Relaxed structures from a DFT study of these cases:
- (cyclopentadienyl)tris(dimethylamido)hafnium adsorbed on a full inhibitor layer of aniline (bound by aniline → C6H6N* + ½ H2; 1.9 per nm²), less one molecule per cell, on bare Ru(0001)
- the reaction HfCp(NMe2)3 → Hf(C5H5)(NMe2)2* + NMe2* (HfCp(NMe2)3 = (cyclopentadienyl)tris(dimethylamido)hafnium) at a full inhibitor layer of aniline (bound by aniline → C6H6N* + ½ H2; 1.9 per nm²) on bare Ru(0001)
- the reaction HfCp(NMe2)3 → C11H22HfN3* + H* (by C-H scission; HfCp(NMe2)3 = (cyclopentadienyl)tris(dimethylamido)hafnium) at a full inhibitor layer of aniline (bound by aniline → C6H6N* + ½ H2; 1.9 per nm²), less one molecule per cell, on bare Ru(0001)
- the reaction HfCp(NMe2)3 → C11H22HfN3* + H* (by C-H scission; HfCp(NMe2)3 = (cyclopentadienyl)tris(dimethylamido)hafnium) at a full inhibitor layer of aniline (bound by aniline → C6H6N* + ½ H2; 1.9 per nm²) on bare Ru(0001)
- (cyclopentadienyl)tris(dimethylamido)hafnium adsorbed on a full inhibitor layer of aniline (bound by aniline → C6H6N* + ½ H2; 1.9 per nm²) on bare Ru(0001)
- the reaction [C6H5N]H* + HfCp(NMe2)3 → [C6H5N]Hf(C5H5)(NMe2)2* + HNMe2 (HfCp(NMe2)3 = (cyclopentadienyl)tris(dimethylamido)hafnium) at a full inhibitor layer of aniline (bound by aniline → C6H6N* + ½ H2; 1.9 per nm²) on bare Ru(0001)

They can include metastable forms and reference structures, such as a clean host or a free molecule. Learned potentials proposed many of the starting structures, and made any amorphous part.

A slab (C29H41HfN6Ru100), relaxed in r2SCAN+rVV10 with the first 50 atoms held:
177
Lattice="13.485 0 0 -6.7425 11.6784 0 0 0 27.5" pbc="T T F"
Ru 0 1.557 6
Ru 2.697 1.557 6
Ru 5.394 1.557 6
Ru 8.091 1.557 6
Ru 10.788 1.557 6
Ru -1.349 3.893 6
Ru 1.348 3.893 6
Ru 4.045 3.893 6
Ru 6.742 3.893 6
Ru 9.439 3.893 6
Ru -2.697 6.229 6
Ru 0 6.229 6
Ru 2.697 6.229 6
Ru 5.394 6.229 6
Ru 8.091 6.229 6
Ru -4.046 8.564 6
Ru -1.349 8.564 6
Ru 1.348 8.564 6
Ru 4.045 8.564 6
Ru 6.742 8.564 6
Ru -5.394 10.9 6
Ru -2.697 10.9 6
Ru 0 10.9 6
Ru 2.697 10.9 6
Ru 5.394 10.9 6
Ru 1.348 0.779 8.126
Ru 4.045 0.779 8.126
Ru 6.742 0.779 8.126
Ru 9.439 0.779 8.126
Ru 12.136 0.779 8.126
Ru 0 3.114 8.126
Ru 2.697 3.114 8.126
Ru 5.394 3.114 8.126
Ru 8.091 3.114 8.126
Ru 10.788 3.114 8.126
Ru -1.349 5.45 8.126
Ru 1.348 5.45 8.126
Ru 4.045 5.45 8.126
Ru 6.742 5.45 8.126
Ru 9.439 5.45 8.126
Ru -2.697 7.786 8.126
Ru 0 7.786 8.126
Ru 2.697 7.786 8.126
Ru 5.394 7.786 8.126
Ru 8.091 7.786 8.126
Ru -4.046 10.121 8.126
Ru -1.349 10.121 8.126
Ru 1.348 10.121 8.126
Ru 4.045 10.121 8.126
Ru 6.742 10.121 8.126
Ru 2.687 1.561 10.245
Ru 10.805 1.558 10.245
Ru -1.353 3.894 10.229
Ru 1.346 3.904 10.246
Ru 4.055 3.891 10.243
Ru 6.746 3.882 10.245
Ru 0.011 6.222 10.244
Ru 5.4 6.222 10.221
Ru -1.349 8.56 10.24
Ru 4.036 8.565 10.247
Ru 6.745 8.556 10.249
Ru -2.693 10.903 10.227
Ru 2.7 10.892 10.247
Ru 5.389 10.904 10.246
Ru 5.394 1.549 10.265
Ru -0.014 1.558 10.264
Ru 8.088 1.557 10.257
Ru 9.446 3.888 10.253
Ru -2.699 6.233 10.256
Ru 2.7 6.234 10.261
Ru 8.094 6.227 10.285
Ru -4.046 8.561 10.265
Ru 1.353 8.57 10.254
Ru -5.382 10.912 10.254
Ru -0.002 10.91 10.265
Ru 1.352 0.793 12.292
Ru 4.019 0.833 12.333
Ru 9.411 0.784 12.262
Ru 0.023 3.12 12.313
Ru 2.7 3.124 12.265
Ru 5.409 3.121 12.297
Ru 8.114 3.098 12.272
Ru 4.042 5.44 12.326
Ru 6.772 5.395 12.344
Ru 9.476 5.439 12.31
Ru -1.349 5.507 12.306
Ru 1.352 5.479 12.348
Ru -2.689 7.781 12.29
Ru 0.034 7.805 12.268
Ru 2.659 7.836 12.302
Ru 5.384 7.793 12.282
Ru -4.046 10.127 12.323
Ru -1.312 10.09 12.33
Ru 1.38 10.089 12.284
Ru 6.764 10.132 12.261
Ru 12.101 0.691 12.357
Ru 6.767 0.799 12.37
Ru 10.788 3.125 12.353
Ru 8.089 7.79 12.361
Ru 4.068 10.156 12.357
N 4.71 11.215 14.111
C 2.93 0.063 14.423
H 9.593 0.535 14.433
C -1.291 2.702 14.442
C -0.041 3.409 14.424
C 5.628 4.675 14.422
C -0.08 4.864 14.425
C 4.208 6.681 14.402
C 6.694 6.936 14.424
C 5.376 7.537 14.401
C -2.653 9.577 14.427
H 6.568 10.179 14.421
C 5.424 0.009 14.453
N 6.599 0.701 14.52
C 4.183 0.763 14.467
C 10.932 3.362 14.541
C 4.313 5.263 14.479
C -1.356 5.541 14.493
N 1.125 5.509 14.467
C 6.801 5.498 14.482
N 7.804 7.735 14.493
C -1.375 10.237 14.478
C -3.882 10.309 14.478
H 9.976 5.317 14.57
H 2.032 0.621 14.699
H 12.246 1.654 14.693
H 5.742 3.622 14.698
H 0.976 6.492 14.702
H 3.262 7.133 14.699
H -2.692 8.519 14.693
H 7.35 0.052 14.758
H -1.283 6.577 14.832
H 8.591 7.163 14.803
H 4.224 1.762 14.891
H 10.11 2.743 14.881
H 0.832 2.952 14.883
H 3.47 4.696 14.855
C -2.575 4.795 14.927
H 7.732 5.096 14.86
H 5.273 8.505 14.865
H -0.521 9.707 14.89
H -4.766 9.81 14.856
C 10.392 0.016 14.995
C 5.815 10.782 14.96
H 6.341 11.643 15.401
H 3.175 10.854 15.521
H 10.772 0.725 15.747
H 5.464 10.156 15.793
H 8.318 3.718 15.893
H 8.362 1.964 15.998
C 8.291 2.878 16.601
H -4.565 8.194 16.745
H 0.083 4.137 16.809
H -2.912 7.633 17.017
H 7.294 2.887 17.064
Hf 10.418 4.669 17.209
H 7.042 6.708 17.181
N 9.077 6.188 17.395
C -3.939 7.565 17.391
H -0.619 6.633 17.453
N 9.358 2.988 17.581
C -0.574 4.414 17.617
C 7.699 6.124 17.842
H 9.453 0.914 17.945
H 7.339 5.095 17.854
C -0.943 5.737 17.964
H -3.957 8.003 18.401
C 9.337 1.865 18.486
H -1.138 2.458 18.503
C -1.205 3.535 18.521
H 7.589 6.534 18.857
H 8.382 1.809 19.027
C -1.8 5.676 19.087
H 10.138 1.937 19.22
C -1.974 4.311 19.423
H -2.259 6.515 19.586
H 10.894 3.936 20.225

A slab (C29H41HfN6Ru100), relaxed in r2SCAN+rVV10 with the first 50 atoms held:
177
Lattice="13.485 0 0 -6.7425 11.6784 0 0 0 27.5" pbc="T T F"
Ru 0 1.557 6
Ru 2.697 1.557 6
Ru 5.394 1.557 6
Ru 8.091 1.557 6
Ru 10.788 1.557 6
Ru -1.349 3.893 6
Ru 1.348 3.893 6
Ru 4.045 3.893 6
Ru 6.742 3.893 6
Ru 9.439 3.893 6
Ru -2.697 6.229 6
Ru 0 6.229 6
Ru 2.697 6.229 6
Ru 5.394 6.229 6
Ru 8.091 6.229 6
Ru -4.046 8.564 6
Ru -1.349 8.564 6
Ru 1.348 8.564 6
Ru 4.045 8.564 6
Ru 6.742 8.564 6
Ru -5.394 10.9 6
Ru -2.697 10.9 6
Ru 0 10.9 6
Ru 2.697 10.9 6
Ru 5.394 10.9 6
Ru 1.348 0.779 8.126
Ru 4.045 0.779 8.126
Ru 6.742 0.779 8.126
Ru 9.439 0.779 8.126
Ru 12.136 0.779 8.126
Ru 0 3.114 8.126
Ru 2.697 3.114 8.126
Ru 5.394 3.114 8.126
Ru 8.091 3.114 8.126
Ru 10.788 3.114 8.126
Ru -1.349 5.45 8.126
Ru 1.348 5.45 8.126
Ru 4.045 5.45 8.126
Ru 6.742 5.45 8.126
Ru 9.439 5.45 8.126
Ru -2.697 7.786 8.126
Ru 0 7.786 8.126
Ru 2.697 7.786 8.126
Ru 5.394 7.786 8.126
Ru 8.091 7.786 8.126
Ru -4.046 10.121 8.126
Ru -1.349 10.121 8.126
Ru 1.348 10.121 8.126
Ru 4.045 10.121 8.126
Ru 6.742 10.121 8.126
Ru 8.089 1.549 10.235
Ru 2.692 1.561 10.238
Ru -1.347 3.893 10.228
Ru 1.347 3.902 10.246
Ru 9.436 3.898 10.239
Ru 5.395 6.229 10.219
Ru -1.346 8.559 10.243
Ru 4.04 8.564 10.242
Ru 6.746 8.562 10.249
Ru -5.391 10.902 10.248
Ru -2.689 10.909 10.223
Ru 5.421 1.539 10.277
Ru -0.004 1.552 10.25
Ru 10.799 1.557 10.253
Ru 4.053 3.887 10.252
Ru 6.741 3.872 10.251
Ru -2.707 6.23 10.262
Ru 0.004 6.215 10.266
Ru 2.697 6.232 10.259
Ru 8.085 6.23 10.27
Ru -4.044 8.558 10.259
Ru 1.349 8.567 10.255
Ru 0.007 10.931 10.259
Ru 2.694 10.914 10.257
Ru 5.402 10.901 10.253
Ru 12.147 0.727 12.302
Ru 1.361 0.768 12.298
Ru 4.028 0.827 12.323
Ru 9.425 0.753 12.295
Ru 0.036 3.071 12.34
Ru 2.704 3.12 12.269
Ru 5.423 3.098 12.307
Ru 8.089 3.061 12.276
Ru 10.782 3.106 12.332
Ru 4.051 5.428 12.311
Ru 6.777 5.398 12.322
Ru 9.436 5.432 12.292
Ru -1.364 5.488 12.327
Ru -2.683 7.79 12.292
Ru 0.024 7.808 12.277
Ru 2.662 7.847 12.297
Ru 5.382 7.822 12.315
Ru 8.101 7.78 12.349
Ru -4.054 10.108 12.321
Ru -1.323 10.106 12.302
Ru 1.388 10.109 12.293
Ru 4.042 10.157 12.288
Ru 6.718 10.156 12.28
Ru 1.368 5.483 12.358
Ru 6.84 0.791 12.704
C 2.782 0.11 14.378
C 4.065 0.761 14.442
C -0.995 2.509 14.416
C 0.043 4.771 14.45
C 5.529 4.803 14.369
C 4.303 6.929 14.42
C 6.791 6.952 14.435
C 5.532 7.672 14.448
C -2.897 9.573 14.394
C -1.583 10.182 14.414
C -1.462 11.636 14.441
C 11.172 3.09 14.462
C 0.177 3.325 14.469
C -2.436 4.511 14.462
C -1.28 5.364 14.484
N 1.184 5.508 14.501
C 4.276 5.498 14.455
C 6.78 5.506 14.458
N 7.951 7.665 14.49
C -4.084 10.36 14.464
H 5.535 3.733 14.602
N 6.499 0.549 14.666
H 1.902 0.698 14.658
H 12.585 1.458 14.693
H 0.952 6.48 14.712
H 8.713 7.035 14.745
H 3.39 7.45 14.705
H -2.973 8.528 14.699
H 10.094 4.936 14.77
H 3.388 5.008 14.838
H -4.997 9.902 14.824
H 4.14 1.748 14.884
H 10.364 2.493 14.856
H 1.106 2.937 14.875
H 7.645 5.006 14.876
H -1.369 6.362 14.906
H 5.551 8.669 14.875
H -0.772 9.621 14.865
H 1.552 11.009 14.851
H 3.802 10.195 14.976
H 8.341 2.913 15.096
H 1.681 8.802 15.095
H 10.346 0.247 15.197
C 3.387 10.958 15.651
N 1.931 10.789 15.785
C 1.617 9.363 16.037
C 8.219 2.803 16.17
H 6.205 3.674 16.525
H 0.623 9.258 16.47
H 3.882 10.883 16.621
H 2.329 8.949 16.749
H 10.087 1.756 16.821
H -3.116 11.073 16.753
Hf 7.118 0.678 16.869
C 7.075 3.17 16.91
H 3.282 1.732 17.132
C 9.117 2.161 17.062
H -1.581 10.318 17.216
N 5.132 0.75 17.38
C -2.271 11.133 17.449
H 4.608 2.772 17.668
C 4.187 1.773 17.76
H 2.721 10.562 18.1
C 8.529 2.145 18.346
C 7.264 2.757 18.252
H -2.665 10.942 18.458
N 0.715 11.082 18.518
H 3.849 1.64 18.801
C 1.999 10.54 18.91
H 6.557 2.875 19.06
H 8.96 1.711 19.235
H 1.916 9.498 19.26
H -1.03 11.666 19.558
H 2.439 11.109 19.748
C -0.066 11.199 19.738
H -0.235 10.215 20.201
H 7.204 0.13 20.494

A slab (C27H34HfN5Ru100), relaxed in r2SCAN+rVV10 with the first 50 atoms held:
167
Lattice="13.485 0 0 -6.7425 11.6784 0 0 0 27.5" pbc="T T F"
Ru 0 1.557 6
Ru 2.697 1.557 6
Ru 5.394 1.557 6
Ru 8.091 1.557 6
Ru 10.788 1.557 6
Ru -1.349 3.893 6
Ru 1.348 3.893 6
Ru 4.045 3.893 6
Ru 6.742 3.893 6
Ru 9.439 3.893 6
Ru -2.697 6.229 6
Ru 0 6.229 6
Ru 2.697 6.229 6
Ru 5.394 6.229 6
Ru 8.091 6.229 6
Ru -4.046 8.564 6
Ru -1.349 8.564 6
Ru 1.348 8.564 6
Ru 4.045 8.564 6
Ru 6.742 8.564 6
Ru -5.394 10.9 6
Ru -2.697 10.9 6
Ru 0 10.9 6
Ru 2.697 10.9 6
Ru 5.394 10.9 6
Ru 1.348 0.779 8.126
Ru 4.045 0.779 8.126
Ru 6.742 0.779 8.126
Ru 9.439 0.779 8.126
Ru 12.136 0.779 8.126
Ru 0 3.114 8.126
Ru 2.697 3.114 8.126
Ru 5.394 3.114 8.126
Ru 8.091 3.114 8.126
Ru 10.788 3.114 8.126
Ru -1.349 5.45 8.126
Ru 1.348 5.45 8.126
Ru 4.045 5.45 8.126
Ru 6.742 5.45 8.126
Ru 9.439 5.45 8.126
Ru -2.697 7.786 8.126
Ru 0 7.786 8.126
Ru 2.697 7.786 8.126
Ru 5.394 7.786 8.126
Ru 8.091 7.786 8.126
Ru -4.046 10.121 8.126
Ru -1.349 10.121 8.126
Ru 1.348 10.121 8.126
Ru 4.045 10.121 8.126
Ru 6.742 10.121 8.126
Ru 2.694 1.563 10.237
Ru 8.095 1.555 10.248
Ru -1.347 3.892 10.227
Ru 1.351 3.902 10.245
Ru 4.055 3.889 10.25
Ru 6.744 3.881 10.249
Ru 9.435 3.901 10.241
Ru 5.399 6.228 10.221
Ru -1.347 8.554 10.235
Ru 4.04 8.568 10.239
Ru 6.747 8.563 10.245
Ru -2.694 10.91 10.222
Ru 5.41 1.545 10.283
Ru 0 1.555 10.253
Ru 10.799 1.557 10.258
Ru -2.706 6.23 10.26
Ru 0.007 6.216 10.266
Ru 2.698 6.234 10.262
Ru 8.083 6.232 10.277
Ru -4.044 8.562 10.262
Ru 1.352 8.568 10.255
Ru -5.388 10.904 10.253
Ru 0.004 10.92 10.265
Ru 2.701 10.915 10.258
Ru 5.4 10.903 10.263
Ru 12.157 0.731 12.309
Ru 1.361 0.774 12.291
Ru 4.027 0.829 12.349
Ru 9.457 0.771 12.296
Ru 0.042 3.075 12.341
Ru 2.711 3.122 12.269
Ru 5.421 3.114 12.299
Ru 8.106 3.087 12.277
Ru 10.779 3.112 12.337
Ru 4.053 5.436 12.314
Ru 9.439 5.443 12.296
Ru -1.358 5.488 12.324
Ru -2.686 7.778 12.292
Ru 0.028 7.802 12.273
Ru 2.667 7.827 12.295
Ru 5.38 7.832 12.306
Ru -4.045 10.12 12.324
Ru -1.324 10.084 12.29
Ru 1.379 10.103 12.289
Ru 4.047 10.163 12.296
Ru 6.728 10.158 12.284
Ru 6.776 5.405 12.352
Ru 1.366 5.476 12.359
Ru 8.098 7.799 12.35
Ru 6.811 0.784 12.456
C 2.943 0.132 14.437
C -1 2.499 14.417
C 5.563 4.868 14.425
C 4.27 6.956 14.384
C 6.754 7.058 14.437
C 5.477 7.741 14.437
C -2.794 9.569 14.398
C -1.467 10.14 14.412
C -1.308 11.585 14.396
N 6.681 0.469 14.499
C 4.241 0.742 14.47
C 11.162 3.069 14.467
C 0.169 3.319 14.471
C -2.45 4.491 14.457
C 0.033 4.764 14.451
C -1.293 5.35 14.48
N 1.174 5.503 14.503
C 4.288 5.525 14.458
C 6.784 5.612 14.489
N 7.903 7.79 14.489
C -3.963 10.382 14.479
H 3.334 7.452 14.649
H 3.283 9.921 14.632
H 2.087 0.738 14.738
H 12.586 1.448 14.688
H 5.606 3.809 14.686
H 0.943 6.476 14.712
H -2.891 8.519 14.684
H 10.355 2.453 14.84
H 10.08 4.922 14.756
H 3.411 5.022 14.849
H 8.67 7.18 14.776
H 4.359 1.736 14.89
H 1.098 2.931 14.875
H 7.668 5.167 14.925
H -1.39 6.345 14.906
H 5.453 8.74 14.858
H -0.662 9.571 14.864
H -4.879 9.944 14.854
H 1.636 9.762 15.244
H 8.099 3.364 15.294
C 2.668 9.968 15.559
H 4.827 11.408 15.7
H 2.99 9.143 16.215
N 2.796 11.252 16.208
Hf 7.72 0.495 16.298
C 8.008 2.971 16.298
H 5.797 2.888 16.626
C 4.174 11.455 16.587
H 10.121 2.622 16.883
C 6.796 2.676 16.977
H 4.887 0.316 17.127
H 11.06 0.739 17.075
C 9.073 2.532 17.114
H -2.168 10.263 17.197
H 4.516 10.668 17.276
N -0.127 10.799 17.322
H -0.23 8.711 17.612
C -1.524 11.062 17.595
H 1.377 9.429 17.841
C 0.31 9.594 17.989
C 7.125 2.054 18.204
C 8.53 1.957 18.284
H -1.721 11.139 18.676
H 6.421 1.695 18.939
H 9.091 1.508 19.09
H 0.123 9.643 19.073

A slab (C23H35HfN5Ru100), relaxed in r2SCAN+rVV10 with the first 50 atoms held:
164
Lattice="13.485 0 0 -6.7425 11.6784 0 0 0 27.5" pbc="T T F"
Ru 0 1.557 6
Ru 2.697 1.557 6
Ru 5.394 1.557 6
Ru 8.091 1.557 6
Ru 10.788 1.557 6
Ru -1.349 3.893 6
Ru 1.348 3.893 6
Ru 4.045 3.893 6
Ru 6.742 3.893 6
Ru 9.439 3.893 6
Ru -2.697 6.229 6
Ru 0 6.229 6
Ru 2.697 6.229 6
Ru 5.394 6.229 6
Ru 8.091 6.229 6
Ru -4.046 8.564 6
Ru -1.349 8.564 6
Ru 1.348 8.564 6
Ru 4.045 8.564 6
Ru 6.742 8.564 6
Ru -5.394 10.9 6
Ru -2.697 10.9 6
Ru 0 10.9 6
Ru 2.697 10.9 6
Ru 5.394 10.9 6
Ru 1.348 0.779 8.126
Ru 4.045 0.779 8.126
Ru 6.742 0.779 8.126
Ru 9.439 0.779 8.126
Ru 12.136 0.779 8.126
Ru 0 3.114 8.126
Ru 2.697 3.114 8.126
Ru 5.394 3.114 8.126
Ru 8.091 3.114 8.126
Ru 10.788 3.114 8.126
Ru -1.349 5.45 8.126
Ru 1.348 5.45 8.126
Ru 4.045 5.45 8.126
Ru 6.742 5.45 8.126
Ru 9.439 5.45 8.126
Ru -2.697 7.786 8.126
Ru 0 7.786 8.126
Ru 2.697 7.786 8.126
Ru 5.394 7.786 8.126
Ru 8.091 7.786 8.126
Ru -4.046 10.121 8.126
Ru -1.349 10.121 8.126
Ru 1.348 10.121 8.126
Ru 4.045 10.121 8.126
Ru 6.742 10.121 8.126
Ru 2.685 1.557 10.24
Ru 8.096 1.55 10.249
Ru 1.336 3.887 10.237
Ru 9.457 3.892 10.243
Ru 0.001 6.224 10.24
Ru 5.393 6.227 10.225
Ru -1.349 8.558 10.239
Ru 1.351 8.565 10.235
Ru -5.391 10.912 10.241
Ru -2.694 10.903 10.227
Ru 2.696 10.912 10.24
Ru 5.398 10.921 10.242
Ru -0.021 1.573 10.292
Ru 5.393 1.55 10.262
Ru 10.811 1.571 10.273
Ru -1.345 3.872 10.271
Ru 4.053 3.892 10.257
Ru 6.738 3.888 10.256
Ru -2.694 6.23 10.254
Ru 2.706 6.233 10.26
Ru 8.083 6.235 10.275
Ru -4.048 8.564 10.26
Ru 4.042 8.56 10.25
Ru 6.743 8.562 10.259
Ru -0.006 10.904 10.252
Ru 1.352 0.794 12.274
Ru 4.039 0.811 12.336
Ru 6.789 0.786 12.348
Ru 9.432 0.754 12.259
Ru 2.691 3.11 12.264
Ru 5.392 3.111 12.298
Ru 8.102 3.101 12.26
Ru 4.026 5.435 12.35
Ru 6.768 5.416 12.343
Ru -1.345 5.499 12.265
Ru 1.337 5.468 12.268
Ru 9.471 5.466 12.27
Ru -2.656 7.746 12.297
Ru 0.033 7.753 12.27
Ru 2.646 7.819 12.305
Ru 5.38 7.822 12.313
Ru -4.04 10.132 12.317
Ru -1.303 10.061 12.336
Ru 1.387 10.097 12.265
Ru 4.021 10.131 12.264
Ru 6.751 10.142 12.265
Ru 8.096 7.798 12.366
Ru 12.134 0.735 12.479
Ru 0.04 3.139 12.481
Ru 10.755 3.145 12.479
H 8.148 3.143 14.324
H 4.044 10.179 14.348
H 2.504 3.201 14.435
C 5.463 4.831 14.433
H 9.494 5.346 14.368
H 1.276 5.457 14.377
C 4.217 6.949 14.408
C 6.71 6.994 14.442
C 5.445 7.697 14.439
C -2.4 9.453 14.4
H 6.646 10.219 14.396
C -3.617 11.571 14.419
C -1.142 11.61 14.448
C 4.34 0.647 14.455
N 6.747 0.66 14.51
C 4.207 5.521 14.493
C 6.709 5.547 14.485
N 7.855 7.737 14.512
C -3.661 10.144 14.451
C -1.158 10.161 14.482
N 12.054 0.209 14.628
N 10.263 3.382 14.631
N 0.402 3.522 14.64
H -0.474 5.462 14.646
H 7.522 0.024 14.709
H 2.23 0.413 14.708
H 5.485 3.777 14.723
H 3.302 7.478 14.686
H -2.392 8.389 14.653
H 9.948 0.003 14.764
H 9.019 1.674 14.786
H 8.629 7.143 14.805
H -0.268 9.65 14.838
H 4.346 1.633 14.91
C 8.992 2.747 14.946
C 0.445 4.949 14.93
H 3.358 5.029 14.946
H 7.558 5.062 14.946
H 5.442 8.672 14.904
H -4.524 9.63 14.862
H 0.62 0.023 15.041
Hf 12.101 2.345 15.028
C 10.169 4.773 15.046
H -2.355 5.282 15.02
C 4.119 11.119 14.952
C 6.461 11.102 15.05
C 1.656 2.958 15.116
H 1.594 1.879 15.183
H 8.679 2.952 15.979
H 9.729 4.861 16.049
H 0.659 5.15 15.99
H 4.121 10.772 15.995
H 1.924 3.349 16.108
H 6.325 10.687 16.059
C -0.27 1.727 17.338
H 11.753 0.061 17.414
C 11.942 1.12 17.372
H 0.68 1.215 17.352
H 9.898 1.969 17.437
C 10.964 2.127 17.383
C -0.469 3.125 17.391
C -1.849 3.378 17.401
H 0.305 3.871 17.448
H -2.306 4.351 17.476

A slab (C23H35HfN5Ru100), relaxed in r2SCAN+rVV10 with the first 50 atoms held:
164
Lattice="13.485 0 0 -6.7425 11.6784 0 0 0 27.5" pbc="T T F"
Ru 0 1.557 6
Ru 2.697 1.557 6
Ru 5.394 1.557 6
Ru 8.091 1.557 6
Ru 10.788 1.557 6
Ru -1.349 3.893 6
Ru 1.348 3.893 6
Ru 4.045 3.893 6
Ru 6.742 3.893 6
Ru 9.439 3.893 6
Ru -2.697 6.229 6
Ru 0 6.229 6
Ru 2.697 6.229 6
Ru 5.394 6.229 6
Ru 8.091 6.229 6
Ru -4.046 8.564 6
Ru -1.349 8.564 6
Ru 1.348 8.564 6
Ru 4.045 8.564 6
Ru 6.742 8.564 6
Ru -5.394 10.9 6
Ru -2.697 10.9 6
Ru 0 10.9 6
Ru 2.697 10.9 6
Ru 5.394 10.9 6
Ru 1.348 0.779 8.126
Ru 4.045 0.779 8.126
Ru 6.742 0.779 8.126
Ru 9.439 0.779 8.126
Ru 12.136 0.779 8.126
Ru 0 3.114 8.126
Ru 2.697 3.114 8.126
Ru 5.394 3.114 8.126
Ru 8.091 3.114 8.126
Ru 10.788 3.114 8.126
Ru -1.349 5.45 8.126
Ru 1.348 5.45 8.126
Ru 4.045 5.45 8.126
Ru 6.742 5.45 8.126
Ru 9.439 5.45 8.126
Ru -2.697 7.786 8.126
Ru 0 7.786 8.126
Ru 2.697 7.786 8.126
Ru 5.394 7.786 8.126
Ru 8.091 7.786 8.126
Ru -4.046 10.121 8.126
Ru -1.349 10.121 8.126
Ru 1.348 10.121 8.126
Ru 4.045 10.121 8.126
Ru 6.742 10.121 8.126
Ru 2.684 1.556 10.24
Ru 8.096 1.55 10.248
Ru 1.336 3.887 10.238
Ru 9.457 3.892 10.243
Ru 0.001 6.224 10.241
Ru 5.393 6.227 10.225
Ru -1.349 8.558 10.239
Ru 1.35 8.565 10.235
Ru -5.392 10.912 10.241
Ru -2.694 10.902 10.227
Ru 2.696 10.912 10.241
Ru 5.397 10.921 10.242
Ru -0.021 1.573 10.292
Ru 5.393 1.55 10.262
Ru 10.811 1.57 10.273
Ru -1.345 3.872 10.271
Ru 4.052 3.892 10.257
Ru 6.738 3.888 10.256
Ru -2.693 6.23 10.254
Ru 2.705 6.232 10.26
Ru 8.084 6.234 10.274
Ru -4.048 8.565 10.259
Ru 4.042 8.56 10.25
Ru 6.743 8.562 10.258
Ru -0.005 10.903 10.252
Ru 1.352 0.793 12.275
Ru 4.038 0.81 12.334
Ru 6.788 0.785 12.347
Ru 9.432 0.754 12.259
Ru 2.69 3.11 12.264
Ru 5.392 3.112 12.298
Ru 8.103 3.101 12.26
Ru 4.026 5.435 12.349
Ru 6.768 5.416 12.34
Ru -1.346 5.498 12.266
Ru 1.337 5.468 12.269
Ru 9.471 5.466 12.27
Ru -2.656 7.746 12.296
Ru 0.032 7.754 12.27
Ru 2.646 7.818 12.306
Ru 5.38 7.821 12.31
Ru -4.042 10.131 12.315
Ru -1.304 10.061 12.334
Ru 1.386 10.097 12.266
Ru 4.022 10.13 12.264
Ru 6.751 10.141 12.265
Ru 8.095 7.797 12.365
Ru 12.134 0.735 12.48
Ru 0.04 3.139 12.48
Ru 10.755 3.145 12.48
H 8.144 3.14 14.313
H 4.046 10.179 14.346
H 2.5 3.178 14.43
C 5.46 4.827 14.434
H 9.489 5.346 14.371
H 1.273 5.457 14.385
C 4.211 6.943 14.409
C 6.704 6.991 14.441
C 5.439 7.691 14.438
C -2.409 9.457 14.404
C -3.67 10.148 14.45
H 6.642 10.223 14.411
C -3.625 11.576 14.415
C -1.15 11.613 14.449
C 4.332 0.651 14.454
N 6.74 0.662 14.509
C 4.204 5.516 14.495
C 6.704 5.544 14.482
N 7.849 7.735 14.51
C -1.167 10.165 14.482
N 12.049 0.213 14.631
N 10.259 3.381 14.629
N 0.4 3.52 14.641
H -0.479 5.458 14.64
H 7.514 0.026 14.712
H 2.22 0.419 14.697
H 5.482 3.774 14.725
H 3.296 7.471 14.687
H -2.401 8.393 14.658
H 9.942 0.001 14.755
H 9.015 1.673 14.785
H 8.623 7.142 14.804
H -0.277 9.653 14.836
H 4.338 1.639 14.903
C 8.986 2.747 14.939
C 0.439 4.947 14.932
H 3.352 5.02 14.938
H 7.555 5.058 14.938
H 5.435 8.668 14.899
H -4.536 9.633 14.851
C 4.113 11.12 14.949
Hf 12.097 2.348 15.03
C 10.164 4.772 15.047
H -2.36 5.281 15.021
H 0.613 0.027 15.058
C 1.653 2.956 15.12
C 6.454 11.106 15.062
H 1.584 1.879 15.212
H 8.667 2.956 15.97
H 0.643 5.148 15.995
H 4.11 10.772 15.992
H 1.932 3.365 16.101
H 9.727 4.857 16.052
H 6.31 10.697 16.073
C -0.291 1.709 17.345
H 11.682 0.087 17.422
C 11.902 1.14 17.377
H 0.644 1.169 17.364
H 9.886 2.05 17.44
C 10.955 2.176 17.386
C -0.449 3.111 17.394
C -1.82 3.407 17.398
H 0.347 3.834 17.451
H -2.248 4.394 17.468
